Relaxed surfaces of ZrTa3N6 (Ia-3)

Miller indices refer to the conventional cell with roughly a = 9.9 Å. A slab's termination, or an adsorbate's site, needn't be the most stable one. Unless it was free, the lattice is the bulk crystal's, which may come from another functional.

A (111) slab (96 N, 48 Ta and 16 Zr atoms), relaxed in r2SCAN with the first 74 atoms held:
160
Lattice="13.92 0 0 6.96 12.0551 0 0 0 25.5641" pbc="T T F"
N 3.825 0.044 10.673
N 6.615 0.035 10.685
N 11.969 3.29 10.673
N 10.582 5.711 10.685
N 3.683 6.309 10.685
N 5.086 8.721 10.673
N 13.717 6.154 10.905
N 15.652 8.803 10.905
N 12.391 9.154 10.905
Ta 8.465 1.14 11.17
Ta 3.715 4.154 11.17
Ta 8.7 6.761 11.17
Ta 15.66 6.761 11.17
Ta 11.945 7.168 11.17
Ta 14.155 10.181 11.17
Zr 6.96 4.018 11.361
Zr 13.92 4.018 11.361
Zr 10.44 10.046 11.361
Zr 17.4 10.046 11.361
Ta 1.975 0.869 11.553
Ta 5.22 1.275 11.553
Ta 12.18 1.275 11.553
Ta 10.205 3.883 11.553
Ta 5.455 6.897 11.553
Ta 6.725 9.911 11.553
N 14.123 1.883 11.818
N 8.489 10.938 11.818
N 19.148 11.289 11.818
N 10.237 1.728 12.037
N 3.338 2.325 12.037
N 7.305 8.002 12.037
N 15.871 4.746 12.05
N 10.095 7.993 12.05
N 15.794 11.371 12.05
N 7.102 2.082 12.381
N 5.212 4.863 12.381
N 8.566 5.11 12.381
N 12.314 6.946 13.183
N 15.668 7.192 13.183
N 13.778 9.973 13.183
N 5.086 0.684 13.514
N 10.785 4.063 13.514
N 13.575 4.053 13.527
N 5.009 7.309 13.514
N 17.542 9.73 13.527
N 10.643 10.327 13.527
N 1.732 0.766 13.746
N 12.391 1.117 13.746
N 6.757 10.172 13.746
Ta 14.155 2.145 14.011
Ta 15.425 5.158 14.011
Ta 10.675 8.172 14.011
Ta 8.7 10.78 14.011
Ta 15.66 10.78 14.011
Ta 18.905 11.186 14.011
Zr 3.48 2.009 14.203
Zr 10.44 2.009 14.203
Zr 6.96 8.037 14.203
Zr 13.92 8.037 14.203
Ta 6.725 1.874 14.394
Ta 8.935 4.888 14.394
Ta 5.22 5.294 14.394
Ta 12.18 5.294 14.394
Ta 17.165 7.901 14.394
Ta 12.415 10.915 14.394
N 8.489 2.901 14.66
N 5.228 3.252 14.66
N 7.163 5.901 14.66
N 15.794 3.335 14.892
N 17.197 5.746 14.879
N 10.298 6.344 14.879
N 8.911 8.765 14.892
N 14.265 12.02 14.879
N 17.055 12.011 14.892
N 13.991 2.045 7.533
N 8.696 10.972 7.533
N 19.074 11.094 7.533
N 3.594 1.772 7.885
N 10.589 2.226 7.885
N 6.698 8.057 7.885
N 6.805 2.187 7.957
N 8.623 4.8 7.957
N 12.114 4.777 7.956
N 5.452 5.068 7.957
N 17.646 8.103 7.956
N 12 11.23 7.956
Zr 0 0 8.161
Ta 8.708 2.801 8.411
Ta 5.032 3.113 8.411
Ta 7.14 6.141 8.411
Ta 10.828 0.23 8.513
Ta 1.745 2.562 8.513
Ta 8.306 9.262 8.513
Zr 6.834 0.094 8.577
Ta 12.458 2.969 8.598
Zr 10.422 5.871 8.577
Zr 3.624 6.09 8.577
Ta 19.04 9.305 8.598
Ta 10.262 11.837 8.598
N 15.388 6.815 8.762
N 12.128 7.377 8.762
N 14.244 9.919 8.762
Ta 13.647 5.892 8.909
Ta 15.914 8.873 8.909
Ta 12.199 9.345 8.909
N 8.864 0.709 9.222
N 3.142 4.024 9.222
N 8.874 7.322 9.222
N 14.318 3.969 9.275
N 10.198 9.726 9.275
N 17.244 10.415 9.275
N 12.302 0.854 9.564
N 1.549 0.975 9.564
N 7.029 10.226 9.564
N 5.352 2.926 10.349
N 8.71 3.172 10.349
N 6.818 5.957 10.349
N 14.062 6.098 15.215
N 12.17 8.883 15.215
N 15.528 9.129 15.215
N 13.851 1.829 16.001
N 19.331 11.081 16.001
N 8.578 11.201 16.001
N 3.636 1.64 16.289
N 10.682 2.329 16.289
N 12.006 4.733 16.342
N 17.738 8.031 16.342
N 6.562 8.086 16.289
N 12.016 11.346 16.342
Ta 8.681 2.71 16.655
Ta 4.966 3.182 16.655
Ta 7.233 6.163 16.655
N 6.636 2.136 16.802
N 8.752 4.679 16.802
N 5.492 5.24 16.802
Ta 10.618 0.218 16.966
Ta 1.84 2.751 16.966
Zr 17.256 5.965 16.987
Zr 10.458 6.184 16.987
Ta 8.422 9.086 16.966
Zr 14.046 11.961 16.987
Ta 12.574 2.793 17.051
Ta 19.135 9.493 17.051
Ta 10.052 11.825 17.051
Ta 13.74 5.914 17.153
Ta 15.848 8.942 17.153
Ta 12.172 9.254 17.153
Zr 0 0 17.403
N 8.88 0.825 17.608
N 3.234 3.952 17.608
N 15.428 6.987 17.607
N 8.766 7.278 17.608
N 12.257 7.255 17.607
N 14.075 9.868 17.607
N 14.182 3.998 17.679
N 10.291 9.829 17.679
N 17.286 10.283 17.679
N 1.806 0.961 18.031
N 12.184 1.083 18.031
N 6.889 10.01 18.031

A (110) slab (48 N, 24 Ta and 8 Zr atoms), relaxed in r2SCAN with the first 34 atoms held:
80
Lattice="8.5242 0 0 -2.8414 8.0367 0 0 0 27.7594" pbc="T T F"
N 6.428 5.711 11.183
Zr 1.421 2.009 11.325
Zr 4.262 6.028 11.325
N 7.779 1.728 11.528
N 2.097 6.344 11.467
Ta -1.229 3.883 11.559
N -0.732 7.993 11.67
Ta 1.612 4.888 12.83
N 4.951 0.728 12.854
N 4.951 7.353 12.931
Ta 4.071 2.743 13.065
N 6.084 3.173 13.057
N 3.805 4.784 13.073
Ta -1.612 6.761 13.065
N -0.401 5.11 13.199
Ta 6.912 1.14 13.299
N 1.878 2.901 13.276
N -0.745 8.002 14.46
N 1.878 5.901 14.602
Ta 4.071 6.163 14.57
N -0.401 2.082 14.663
Zr 4.262 0 14.805
Zr -1.421 4.018 14.805
N 6.084 5.955 14.947
Ta 1.612 1.874 15.039
N 3.805 2.135 15.008
N 6.428 0.035 15.15
N 3.805 5.135 16.334
Ta -1.229 6.897 16.31
N 6.084 2.927 16.411
Ta 7.295 1.275 16.545
N 1.878 3.252 16.537
Ta 1.612 5.294 16.545
N -0.401 4.863 16.553
N 2.891 6.633 7.386
N 4.927 3.961 7.563
N 3.123 1.765 7.746
N 7.725 1.98 7.763
Zr 6.98 3.993 7.922
Zr 1.41 7.905 7.934
N 0.71 4.264 8.012
Ta 1.276 2.354 8.054
N -2 6.121 8.083
Ta 4.43 5.865 8.183
Ta 4.229 2.856 9.063
N 0.44 6.859 9.397
N 5.167 0.899 9.458
N 0.9 1.036 9.473
Ta 7.244 1.319 9.534
Ta 1.56 5.053 9.571
N 3.568 4.758 9.659
Ta -1.67 7.092 9.72
N 4.683 7.291 9.693
N 6.391 3.28 9.798
N 0.703 4.083 11.049
Ta 4.032 0.138 11.103
N 3.603 2.261 11.139
N 0.734 0.716 16.672
Ta 4.071 3.164 16.742
N 0.733 7.301 16.73
N 3.644 7.97 17.924
N -2.144 6.304 18.011
N 3.502 1.648 18.148
Ta -1.388 4.151 18.179
N 7.665 2.248 18.404
N 2.087 5.805 18.432
Zr 4.209 5.906 18.448
Zr 1.281 2.18 18.482
N 5.022 3.914 18.656
Ta 1.558 7.892 18.692
Ta 7.193 0.663 19.643
Ta 4.076 2.663 19.731
Ta -1.717 6.831 19.838
N 0.806 0.723 19.853
Ta 0.951 5.002 19.863
N -1.013 4.804 20.038
N 0.388 7.052 19.964
N 2.274 3.475 20.102
N 5.358 1.178 20.196
N 4.821 6.759 20.228
